Relaxed structures: Sb(0001) on Li2CO3(001) (zabuyelite structure)

The metal film is strained to fit the substrate, and the learned potential PET-MAD placed it. DFT then relaxed the substrate's upper half and the film's two nearest planes, with the rest of the film rigid.

The substrate's slab alone (28 C, 56 Li and 84 O atoms), relaxed in r2SCAN+rVV10:
168
Lattice="9.4268 8.5185 0 -12.2193 4.2592 0 0 0 32.3296" pbc="T T F"
Li -6.498 2.327 5.521
Li -1.66 2.327 5.521
O -7.174 4.049 5.5
O -2.336 4.049 5.5
O 2.502 4.049 5.5
Li -9.041 6.586 5.521
Li -4.203 6.586 5.521
Li 0.635 6.586 5.521
Li 5.473 6.586 5.521
O -4.88 8.308 5.5
O -0.042 8.308 5.5
O 4.796 8.308 5.5
Li -1.909 10.845 5.521
O -2.585 12.568 5.5
C 0.791 0.899 5.733
O -4.688 2.003 5.687
O 0.15 2.003 5.687
C -6.591 5.158 5.733
C -1.753 5.158 5.733
C 3.085 5.158 5.733
O -7.231 6.263 5.687
O -2.393 6.263 5.687
O 2.445 6.263 5.687
C -4.296 9.418 5.733
C 0.542 9.418 5.733
C 5.38 9.418 5.733
O -4.937 10.522 5.687
O -0.099 10.522 5.687
O -10.162 5.168 6.04
O -5.324 5.168 6.04
O -0.486 5.168 6.04
O 4.351 5.168 6.04
O -3.03 9.427 6.04
O 1.808 9.427 6.04
O 6.646 9.427 6.04
Li -8.913 3.711 6.153
Li -4.075 3.711 6.153
Li 0.763 3.711 6.153
Li -6.618 7.97 6.153
Li -1.78 7.97 6.153
Li 3.058 7.97 6.153
Li 7.896 7.97 6.153
Li -2.52 1.071 8.017
Li -9.901 5.33 8.017
Li -5.063 5.33 8.017
Li -0.225 5.33 8.017
Li 4.613 5.33 8.017
Li -2.769 9.59 8.017
Li 2.069 9.59 8.017
O -8.629 3.892 8.146
O -3.791 3.892 8.146
O 1.047 3.892 8.146
O -6.335 8.151 8.146
O -1.497 8.151 8.146
O 3.341 8.151 8.146
O 8.179 8.151 8.146
O -6.721 2.789 8.451
O -1.883 2.788 8.451
O 2.955 2.789 8.451
C -7.38 3.88 8.468
C -2.542 3.88 8.468
C 2.296 3.88 8.468
O -4.427 7.048 8.451
O 0.411 7.048 8.451
O 5.249 7.048 8.451
C -5.085 8.139 8.468
C -0.247 8.139 8.468
C 4.591 8.139 8.468
O -2.132 11.307 8.451
C -2.791 12.398 8.468
O 0.584 0.723 8.811
O -6.797 4.982 8.811
O -1.959 4.982 8.811
O 2.879 4.982 8.811
O -4.503 9.242 8.811
O 0.335 9.242 8.811
O 5.173 9.242 8.811
Li -4.92 2.534 8.936
Li -0.082 2.534 8.936
Li -7.464 6.793 8.936
Li -2.626 6.793 8.936
Li 2.212 6.793 8.936
Li 7.05 6.793 8.936
Li -0.331 11.053 8.936
Li 0.934 0.88 10.768
Li -6.447 5.138 10.771
Li -1.608 5.139 10.766
Li 3.228 5.14 10.768
Li -4.156 9.399 10.77
Li 0.684 9.397 10.768
Li 5.521 9.398 10.771
O -4.577 2.689 10.899
O 0.264 2.687 10.894
O -7.118 6.945 10.894
O -2.278 6.947 10.893
O 2.556 6.946 10.897
O 7.392 6.947 10.898
O 0.013 11.204 10.896
C -8.83 3.787 11.241
C -3.992 3.79 11.243
C 0.847 3.79 11.238
C -6.536 8.049 11.237
C -1.697 8.049 11.243
C 3.139 8.049 11.241
C 7.977 8.049 11.241
O -9.49 4.878 11.268
O -4.652 4.88 11.274
O 0.187 4.88 11.261
O 5.024 4.88 11.257
O -2.359 9.139 11.269
O 2.48 9.139 11.261
O 7.317 9.14 11.268
O -7.579 3.775 11.556
O -2.739 3.779 11.552
O 2.099 3.778 11.553
O -5.285 8.037 11.557
O -0.447 8.039 11.563
O 4.39 8.037 11.56
O -2.99 12.296 11.553
Li -6.307 2.335 11.695
Li -1.467 2.34 11.685
Li -8.848 6.598 11.686
Li -4.008 6.602 11.685
Li 0.826 6.598 11.693
Li 5.661 6.596 11.696
Li -1.717 10.858 11.689
Li -2.453 3.953 13.549
Li 2.381 3.954 13.549
Li -7.298 3.951 13.552
Li -5.004 8.212 13.552
Li -0.164 8.213 13.559
Li 4.669 8.208 13.557
Li -2.704 12.472 13.55
O -6.047 2.494 13.672
O -1.205 2.495 13.661
O -8.586 6.757 13.664
O -3.745 6.761 13.659
O 1.087 6.756 13.67
O 5.924 6.751 13.672
O -1.453 11.015 13.665
O 0.7 1.4 14.022
C -4.78 2.502 13.977
C 0.06 2.505 13.973
O -6.68 5.66 14.008
O -1.846 5.658 14.03
O 2.991 5.659 14.028
C -7.321 6.764 13.975
C -2.483 6.765 13.982
C 2.352 6.764 13.985
C 7.191 6.762 13.975
O -4.388 9.916 14.024
O 0.447 9.916 14.046
O 5.284 9.913 14.03
C -0.191 11.023 13.985
Li -2.33 1.075 14.169
O -9.033 3.614 14.218
O -4.192 3.612 14.198
O 0.643 3.615 14.206
Li -9.709 5.336 14.173
Li -4.869 5.333 14.15
Li -0.034 5.34 14.198
Li 4.805 5.338 14.222
O -6.739 7.872 14.224
O -1.898 7.871 14.227
O 2.935 7.873 14.227
O 7.778 7.872 14.199
Li -2.576 9.594 14.18
Li 2.259 9.6 14.224

The substrate's slab alone (28 C, 56 Li and 84 O atoms), relaxed in r2SCAN+rVV10:
168
Lattice="9.4268 8.5185 0 -12.2193 4.2592 0 0 0 32.3296" pbc="T T F"
Li -6.498 2.327 5.521
Li -1.66 2.327 5.521
O -7.174 4.049 5.5
O -2.336 4.049 5.5
O 2.502 4.049 5.5
Li -9.041 6.586 5.521
Li -4.203 6.586 5.521
Li 0.635 6.586 5.521
Li 5.473 6.586 5.521
O -4.88 8.308 5.5
O -0.042 8.308 5.5
O 4.796 8.308 5.5
Li -1.909 10.845 5.521
O -2.585 12.568 5.5
C 0.791 0.899 5.733
O -4.688 2.003 5.687
O 0.15 2.003 5.687
C -6.591 5.158 5.733
C -1.753 5.158 5.733
C 3.085 5.158 5.733
O -7.231 6.263 5.687
O -2.393 6.263 5.687
O 2.445 6.263 5.687
C -4.296 9.418 5.733
C 0.542 9.418 5.733
C 5.38 9.418 5.733
O -4.937 10.522 5.687
O -0.099 10.522 5.687
O -10.162 5.168 6.04
O -5.324 5.168 6.04
O -0.486 5.168 6.04
O 4.351 5.168 6.04
O -3.03 9.427 6.04
O 1.808 9.427 6.04
O 6.646 9.427 6.04
Li -8.913 3.711 6.153
Li -4.075 3.711 6.153
Li 0.763 3.711 6.153
Li -6.618 7.97 6.153
Li -1.78 7.97 6.153
Li 3.058 7.97 6.153
Li 7.896 7.97 6.153
Li -2.52 1.071 8.017
Li -9.901 5.33 8.017
Li -5.063 5.33 8.017
Li -0.225 5.33 8.017
Li 4.613 5.33 8.017
Li -2.769 9.59 8.017
Li 2.069 9.59 8.017
O -8.629 3.892 8.146
O -3.791 3.892 8.146
O 1.047 3.892 8.146
O -6.335 8.151 8.146
O -1.497 8.151 8.146
O 3.341 8.151 8.146
O 8.179 8.151 8.146
O -6.721 2.789 8.451
O -1.883 2.788 8.451
O 2.955 2.789 8.451
C -7.38 3.88 8.468
C -2.542 3.88 8.468
C 2.296 3.88 8.468
O -4.427 7.048 8.451
O 0.411 7.048 8.451
O 5.249 7.048 8.451
C -5.085 8.139 8.468
C -0.247 8.139 8.468
C 4.591 8.139 8.468
O -2.132 11.307 8.451
C -2.791 12.398 8.468
O 0.584 0.723 8.811
O -6.797 4.982 8.811
O -1.959 4.982 8.811
O 2.879 4.982 8.811
O -4.503 9.242 8.811
O 0.335 9.242 8.811
O 5.173 9.242 8.811
Li -4.92 2.534 8.936
Li -0.082 2.534 8.936
Li -7.464 6.793 8.936
Li -2.626 6.793 8.936
Li 2.212 6.793 8.936
Li 7.05 6.793 8.936
Li -0.331 11.053 8.936
Li 0.983 0.893 10.752
Li -6.398 5.152 10.752
Li -1.56 5.152 10.752
Li 3.278 5.152 10.752
Li -4.104 9.411 10.752
Li 0.734 9.411 10.752
Li 5.572 9.411 10.752
O -4.521 2.704 10.878
O 0.317 2.704 10.878
O -7.065 6.963 10.878
O -2.227 6.963 10.878
O 2.611 6.963 10.878
O 7.449 6.963 10.878
O 0.067 11.223 10.878
C -8.776 3.807 11.22
C -3.938 3.807 11.22
C 0.9 3.807 11.22
O -9.435 4.898 11.237
O -4.597 4.898 11.237
O 0.241 4.898 11.237
O 5.079 4.898 11.237
C -6.482 8.066 11.22
C -1.644 8.066 11.22
C 3.194 8.066 11.22
C 8.032 8.066 11.22
O -2.302 9.158 11.237
O 2.536 9.158 11.237
O 7.374 9.158 11.237
O -7.527 3.794 11.544
O -2.689 3.794 11.544
O 2.149 3.794 11.544
O -5.232 8.053 11.544
O -0.394 8.053 11.544
O 4.444 8.053 11.544
O -2.938 12.313 11.544
Li -6.254 2.356 11.673
Li -1.416 2.356 11.673
Li -8.797 6.615 11.673
Li -3.959 6.615 11.673
Li 0.879 6.615 11.673
Li 5.717 6.615 11.673
Li -1.665 10.874 11.673
Li -7.24 3.979 13.531
Li -2.402 3.979 13.531
Li 2.436 3.979 13.531
Li -4.946 8.238 13.531
Li -0.108 8.238 13.531
Li 4.73 8.238 13.531
Li -2.651 12.497 13.531
O -5.987 2.522 13.643
O -1.149 2.522 13.643
O -8.53 6.782 13.643
O -3.692 6.782 13.643
O 1.145 6.782 13.643
O 5.983 6.782 13.643
O -1.398 11.041 13.643
O -4.081 1.427 13.995
O 0.757 1.427 13.995
C -4.722 2.532 13.953
C 0.116 2.532 13.953
O -6.624 5.686 13.995
O -1.786 5.686 13.995
O 3.052 5.686 13.995
C -7.266 6.791 13.953
C -2.428 6.791 13.953
C 2.41 6.791 13.953
C 7.248 6.791 13.953
O -4.33 9.946 13.995
O 0.508 9.946 13.995
C -0.133 11.05 13.953
Li -2.271 1.105 14.166
O -8.977 3.641 14.193
O -4.139 3.641 14.193
O 0.699 3.641 14.193
Li -9.653 5.364 14.166
Li -4.815 5.364 14.166
Li 0.023 5.364 14.166
Li 4.861 5.364 14.166
O -6.683 7.9 14.193
O -1.845 7.9 14.193
O 2.993 7.9 14.193
O 7.831 7.9 14.193
Li -2.52 9.623 14.166
Li 2.317 9.623 14.166

The strained film alone (54 Sb atoms), relaxed in r2SCAN+rVV10:
54
Lattice="9.4268 8.5185 0 -12.2193 4.2592 0 0 0 32.3296" pbc="T T F"
Sb 0.701 2.803 16.266
Sb -3.372 4.223 16.266
Sb -7.446 5.643 16.266
Sb 3.843 5.643 16.266
Sb -0.23 7.062 16.266
Sb -4.303 8.482 16.266
Sb 6.985 8.482 16.266
Sb 2.912 9.902 16.266
Sb -1.161 11.321 16.266
Sb -0.018 0.432 17.791
Sb -4.092 1.852 17.791
Sb -8.165 3.272 17.791
Sb 3.124 3.272 17.791
Sb -0.949 4.692 17.791
Sb -5.022 6.111 17.791
Sb 6.266 6.111 17.791
Sb 2.193 7.531 17.791
Sb -1.88 8.951 17.791
Sb -1.625 2.297 20.133
Sb -5.698 3.717 20.133
Sb -9.771 5.136 20.133
Sb 1.517 5.137 20.133
Sb -2.556 6.556 20.133
Sb -6.629 7.976 20.133
Sb 4.66 7.976 20.133
Sb 0.586 9.396 20.133
Sb -3.487 10.815 20.133
Sb 0.78 2.77 21.643
Sb -3.293 4.19 21.643
Sb -7.366 5.61 21.643
Sb 3.922 5.61 21.643
Sb -0.151 7.03 21.643
Sb -4.224 8.449 21.643
Sb 7.065 8.449 21.643
Sb 2.992 9.869 21.643
Sb -1.082 11.289 21.643
Sb 0.043 0.404 23.914
Sb -4.03 1.824 23.914
Sb -8.103 3.244 23.914
Sb 3.185 3.244 23.914
Sb -0.888 4.663 23.914
Sb -4.961 6.083 23.914
Sb 6.327 6.083 23.914
Sb 2.254 7.503 23.914
Sb -1.819 8.923 23.914
Sb -1.625 2.297 25.424
Sb -5.698 3.717 25.424
Sb -9.771 5.136 25.424
Sb 1.517 5.137 25.424
Sb -2.556 6.556 25.424
Sb -6.629 7.976 25.424
Sb 4.66 7.976 25.424
Sb 0.586 9.396 25.424
Sb -3.487 10.815 25.424
